Relaxed structures from a DFT study of CH3CH2C(O)CCHC adsorbed on Mo(110)

They can include metastable forms and reference structures, such as a clean host or a free molecule. Learned potentials proposed many of the starting structures, and made any amorphous part.

A slab (C6H6Mo64O), relaxed in rev-vdW-DF2 with the first 32 atoms held:
77
Lattice="10.9074 0 0 -3.6358 10.2836 0 0 0 25" pbc="T T F"
Mo 0 0 6
Mo 2.727 0 6
Mo 5.454 0 6
Mo 8.181 0 6
Mo -0.909 2.571 6
Mo 1.818 2.571 6
Mo 4.545 2.571 6
Mo 7.272 2.571 6
Mo -1.818 5.142 6
Mo 0.909 5.142 6
Mo 3.636 5.142 6
Mo 6.363 5.142 6
Mo -2.727 7.713 6
Mo 0 7.713 6
Mo 2.727 7.713 6
Mo 5.454 7.713 6
Mo 0.909 1.285 8.226
Mo 3.636 1.285 8.226
Mo 6.363 1.285 8.226
Mo 9.089 1.285 8.226
Mo 0 3.856 8.226
Mo 2.727 3.856 8.226
Mo 5.454 3.856 8.226
Mo 8.181 3.856 8.226
Mo -0.909 6.427 8.226
Mo 1.818 6.427 8.226
Mo 4.545 6.427 8.226
Mo 7.272 6.427 8.226
Mo -1.818 8.998 8.226
Mo 0.909 8.998 8.226
Mo 3.636 8.998 8.226
Mo 6.363 8.998 8.226
Mo 1.807 2.539 10.438
Mo 4.523 2.546 10.446
Mo -2.709 7.723 10.439
Mo 5.486 7.725 10.436
Mo 7.27 2.571 10.47
Mo 9.984 2.568 10.458
Mo 0.915 5.131 10.466
Mo 3.64 5.125 10.469
Mo 6.362 5.141 10.481
Mo 9.074 5.145 10.477
Mo 0.001 7.704 10.467
Mo 2.732 7.709 10.466
Mo -0.91 10.273 10.466
Mo 1.814 10.278 10.462
Mo 4.542 10.281 10.463
Mo 7.268 10.281 10.466
Mo 0.94 1.295 12.591
Mo 3.649 1.312 12.605
Mo 6.363 1.281 12.622
Mo 9.071 1.302 12.601
Mo -0.001 3.842 12.567
Mo 5.512 3.789 12.647
Mo -0.896 6.434 12.6
Mo 4.484 6.458 12.625
Mo -1.823 9.009 12.593
Mo 0.92 8.987 12.606
Mo 3.644 8.999 12.595
Mo 6.373 8.986 12.597
Mo 8.243 3.828 12.714
Mo 2.751 3.86 12.668
Mo 1.74 6.455 12.683
Mo 7.263 6.473 12.661
C 3.138 5.418 13.956
C 5.56 5.227 14.299
O 7.955 5.18 14.313
C 4.284 5.723 14.765
C 6.808 5.751 14.804
H -2.443 7.982 15.483
H 4.202 6.397 15.628
C 6.962 6.525 16.085
H 6.141 7.257 16.15
H -1.765 6.512 16.222
C 8.307 7.224 16.269
H 6.803 5.81 16.916
H -2.565 7.733 17.241

A slab (C6H6Mo64O), relaxed in rev-vdW-DF2 with the first 32 atoms held:
77
Lattice="10.9074 0 0 -3.6358 10.2836 0 0 0 25" pbc="T T F"
Mo 0 0 6
Mo 2.727 0 6
Mo 5.454 0 6
Mo 8.181 0 6
Mo -0.909 2.571 6
Mo 1.818 2.571 6
Mo 4.545 2.571 6
Mo 7.272 2.571 6
Mo -1.818 5.142 6
Mo 0.909 5.142 6
Mo 3.636 5.142 6
Mo 6.363 5.142 6
Mo -2.727 7.713 6
Mo 0 7.713 6
Mo 2.727 7.713 6
Mo 5.454 7.713 6
Mo 0.909 1.285 8.226
Mo 3.636 1.285 8.226
Mo 6.363 1.285 8.226
Mo 9.089 1.285 8.226
Mo 0 3.856 8.226
Mo 2.727 3.856 8.226
Mo 5.454 3.856 8.226
Mo 8.181 3.856 8.226
Mo -0.909 6.427 8.226
Mo 1.818 6.427 8.226
Mo 4.545 6.427 8.226
Mo 7.272 6.427 8.226
Mo -1.818 8.998 8.226
Mo 0.909 8.998 8.226
Mo 3.636 8.998 8.226
Mo 6.363 8.998 8.226
Mo 1.797 2.54 10.423
Mo 9.988 2.538 10.433
Mo 5.46 0.004 10.458
Mo 8.179 0.006 10.463
Mo 4.538 2.566 10.465
Mo 7.262 2.582 10.463
Mo -1.806 5.132 10.463
Mo 0.915 5.13 10.471
Mo 3.636 5.139 10.499
Mo 6.344 5.146 10.481
Mo 0.006 7.72 10.463
Mo 2.749 7.72 10.455
Mo 5.455 7.723 10.458
Mo 8.178 7.711 10.466
Mo -0.907 10.278 10.453
Mo 7.272 10.271 10.459
Mo 0.933 1.259 12.582
Mo 3.664 1.262 12.622
Mo 6.362 1.315 12.595
Mo 9.12 1.312 12.581
Mo 2.73 3.735 12.649
Mo 0.023 3.876 12.633
Mo 8.186 3.881 12.582
Mo 7.313 6.446 12.584
Mo 1.872 6.502 12.643
Mo -1.81 9.025 12.617
Mo 0.907 9.037 12.589
Mo 3.664 8.99 12.601
Mo 6.356 9.011 12.6
Mo 5.522 3.867 12.704
Mo -0.935 6.494 12.707
Mo 4.529 6.492 12.693
C 0.296 5.504 13.948
O 5.042 5.145 14.324
C 2.667 5.186 14.261
C 1.32 4.714 14.582
C 3.846 4.559 14.717
H 1.116 4.095 15.47
H 4.833 3.032 15.83
C 3.962 3.697 15.947
H 3.074 3.05 16.026
H 5.008 5.202 17.129
C 4.117 4.563 17.206
H 3.242 5.213 17.346
H 4.224 3.929 18.097

A slab (C6H6Mo64O), relaxed in rev-vdW-DF2 with the first 32 atoms held:
77
Lattice="10.9074 0 0 -3.6358 10.2836 0 0 0 25" pbc="T T F"
Mo 0 0 6
Mo 2.727 0 6
Mo 5.454 0 6
Mo 8.181 0 6
Mo -0.909 2.571 6
Mo 1.818 2.571 6
Mo 4.545 2.571 6
Mo 7.272 2.571 6
Mo -1.818 5.142 6
Mo 0.909 5.142 6
Mo 3.636 5.142 6
Mo 6.363 5.142 6
Mo -2.727 7.713 6
Mo 0 7.713 6
Mo 2.727 7.713 6
Mo 5.454 7.713 6
Mo 0.909 1.285 8.226
Mo 3.636 1.285 8.226
Mo 6.363 1.285 8.226
Mo 9.089 1.285 8.226
Mo 0 3.856 8.226
Mo 2.727 3.856 8.226
Mo 5.454 3.856 8.226
Mo 8.181 3.856 8.226
Mo -0.909 6.427 8.226
Mo 1.818 6.427 8.226
Mo 4.545 6.427 8.226
Mo 7.272 6.427 8.226
Mo -1.818 8.998 8.226
Mo 0.909 8.998 8.226
Mo 3.636 8.998 8.226
Mo 6.363 8.998 8.226
Mo 0.02 0.03 10.424
Mo 2.736 0.033 10.432
Mo 8.188 0.003 10.466
Mo -0.911 2.576 10.453
Mo 1.818 2.583 10.459
Mo 4.546 2.565 10.463
Mo 7.265 2.568 10.459
Mo 0.912 5.142 10.465
Mo 3.634 5.131 10.457
Mo 6.34 5.136 10.456
Mo 9.083 5.135 10.463
Mo -0.011 7.723 10.463
Mo 2.746 7.708 10.48
Mo 5.453 7.715 10.501
Mo 8.173 7.726 10.472
Mo 1.827 10.273 10.462
Mo 0.887 1.313 12.584
Mo 3.605 1.258 12.581
Mo 6.36 1.26 12.59
Mo 9.066 1.312 12.619
Mo -0.007 3.83 12.617
Mo 2.734 3.842 12.601
Mo 8.181 3.82 12.588
Mo 5.424 3.869 12.602
Mo 1.778 6.407 12.585
Mo 7.218 6.356 12.644
Mo -1.842 8.979 12.633
Mo 0.907 8.973 12.579
Mo -0.879 6.36 12.705
Mo 4.56 6.364 12.692
Mo 3.566 8.981 12.702
Mo 6.361 9.124 12.656
C -2.111 7.347 13.947
O 4.058 7.709 14.335
C 6.43 7.677 14.265
C 7.78 8.141 14.585
C 5.249 8.272 14.757
H 7.649 0.529 15.393
H -2.914 8.756 15.473
C 5.157 9.073 16.032
H 3.01 9.475 16.007
C 3.96 10.011 16.15
H 6.095 9.632 16.166
H 5.115 8.329 16.852
H 7.577 0.2 17.142

A slab (C6H6Mo64O), relaxed in rev-vdW-DF2 with the first 32 atoms held:
77
Lattice="10.9074 0 0 -3.6358 10.2836 0 0 0 25" pbc="T T F"
Mo 0 0 6
Mo 2.727 0 6
Mo 5.454 0 6
Mo 8.181 0 6
Mo -0.909 2.571 6
Mo 1.818 2.571 6
Mo 4.545 2.571 6
Mo 7.272 2.571 6
Mo -1.818 5.142 6
Mo 0.909 5.142 6
Mo 3.636 5.142 6
Mo 6.363 5.142 6
Mo -2.727 7.713 6
Mo 0 7.713 6
Mo 2.727 7.713 6
Mo 5.454 7.713 6
Mo 0.909 1.285 8.226
Mo 3.636 1.285 8.226
Mo 6.363 1.285 8.226
Mo 9.089 1.285 8.226
Mo 0 3.856 8.226
Mo 2.727 3.856 8.226
Mo 5.454 3.856 8.226
Mo 8.181 3.856 8.226
Mo -0.909 6.427 8.226
Mo 1.818 6.427 8.226
Mo 4.545 6.427 8.226
Mo 7.272 6.427 8.226
Mo -1.818 8.998 8.226
Mo 0.909 8.998 8.226
Mo 3.636 8.998 8.226
Mo 6.363 8.998 8.226
Mo -1.789 5.186 10.404
Mo 2.725 7.676 10.437
Mo 1.806 10.264 10.439
Mo 2.717 0.005 10.461
Mo 8.179 0.016 10.496
Mo 10.892 0.015 10.489
Mo -0.9 2.597 10.453
Mo 1.818 2.573 10.464
Mo 4.558 2.563 10.476
Mo 7.286 2.557 10.464
Mo 0.922 5.138 10.464
Mo 3.658 5.119 10.471
Mo 6.368 5.134 10.474
Mo -2.731 7.729 10.452
Mo 0.005 7.722 10.461
Mo 5.445 7.713 10.482
Mo 0.858 1.279 12.624
Mo 3.609 1.28 12.607
Mo 0.004 3.833 12.601
Mo 2.756 3.836 12.606
Mo 8.237 3.932 12.599
Mo -0.899 6.423 12.579
Mo 1.812 6.405 12.573
Mo 7.327 6.411 12.604
Mo -1.837 9.001 12.624
Mo 0.897 8.982 12.592
Mo 3.577 8.976 12.622
Mo 6.247 1.256 12.659
Mo 5.47 3.886 12.67
Mo 4.59 6.382 12.655
Mo 6.467 8.897 12.669
Mo 9.072 1.242 12.768
C 7.446 2.546 13.833
O 4.952 8.223 14.142
C 7.817 0.155 14.212
C 7.66 1.469 14.75
C 4.063 9.128 14.756
H 1.297 9.003 15.399
H 7.76 1.64 15.833
H 3.273 7.552 15.909
C 3.362 8.649 15.987
C 1.989 9.277 16.217
H 5.671 0.091 16.256
H 4.017 8.849 16.859
H 1.553 8.918 17.159

A slab (C6H6Mo64O), relaxed in rev-vdW-DF2 with the first 32 atoms held:
77
Lattice="10.9074 0 0 -3.6358 10.2836 0 0 0 25" pbc="T T F"
Mo 0 0 6
Mo 2.727 0 6
Mo 5.454 0 6
Mo 8.181 0 6
Mo -0.909 2.571 6
Mo 1.818 2.571 6
Mo 4.545 2.571 6
Mo 7.272 2.571 6
Mo -1.818 5.142 6
Mo 0.909 5.142 6
Mo 3.636 5.142 6
Mo 6.363 5.142 6
Mo -2.727 7.713 6
Mo 0 7.713 6
Mo 2.727 7.713 6
Mo 5.454 7.713 6
Mo 0.909 1.285 8.226
Mo 3.636 1.285 8.226
Mo 6.363 1.285 8.226
Mo 9.089 1.285 8.226
Mo 0 3.856 8.226
Mo 2.727 3.856 8.226
Mo 5.454 3.856 8.226
Mo 8.181 3.856 8.226
Mo -0.909 6.427 8.226
Mo 1.818 6.427 8.226
Mo 4.545 6.427 8.226
Mo 7.272 6.427 8.226
Mo -1.818 8.998 8.226
Mo 0.909 8.998 8.226
Mo 3.636 8.998 8.226
Mo 6.363 8.998 8.226
Mo 8.208 0.01 10.442
Mo 1.816 2.557 10.448
Mo 0.911 5.113 10.45
Mo -2.721 7.718 10.45
Mo 5.477 7.736 10.433
Mo 0.012 0.005 10.465
Mo 2.73 0.006 10.466
Mo 4.535 2.586 10.488
Mo 7.266 2.573 10.458
Mo 9.998 2.568 10.469
Mo 3.637 5.138 10.489
Mo 6.365 5.142 10.469
Mo 9.085 5.137 10.458
Mo -0.008 7.713 10.458
Mo 2.744 7.712 10.474
Mo 1.829 10.272 10.473
Mo 0.912 1.297 12.6
Mo 3.628 1.274 12.598
Mo 6.382 1.264 12.578
Mo 9.075 1.253 12.592
Mo 0.026 3.825 12.602
Mo 8.158 3.848 12.608
Mo -0.96 6.415 12.58
Mo 1.678 6.428 12.603
Mo 4.674 6.425 12.649
Mo 7.274 6.417 12.63
Mo -1.823 8.988 12.617
Mo 6.395 8.985 12.588
Mo 5.521 3.767 12.709
Mo 2.705 3.937 12.731
Mo 3.628 8.935 12.668
Mo 0.833 9.05 12.69
C 2.18 8.039 13.897
C 3.343 5.753 14.123
O 4.148 3.56 14.368
C 3.129 7.162 14.544
C 3.325 4.54 14.86
H 0.583 4.522 15.63
H 3.471 7.395 15.565
C 2.671 4.258 16.178
H 2.607 3.163 16.285
H 1.34 5.998 16.266
C 1.301 4.904 16.374
H 3.366 4.604 16.968
H 0.911 4.675 17.376
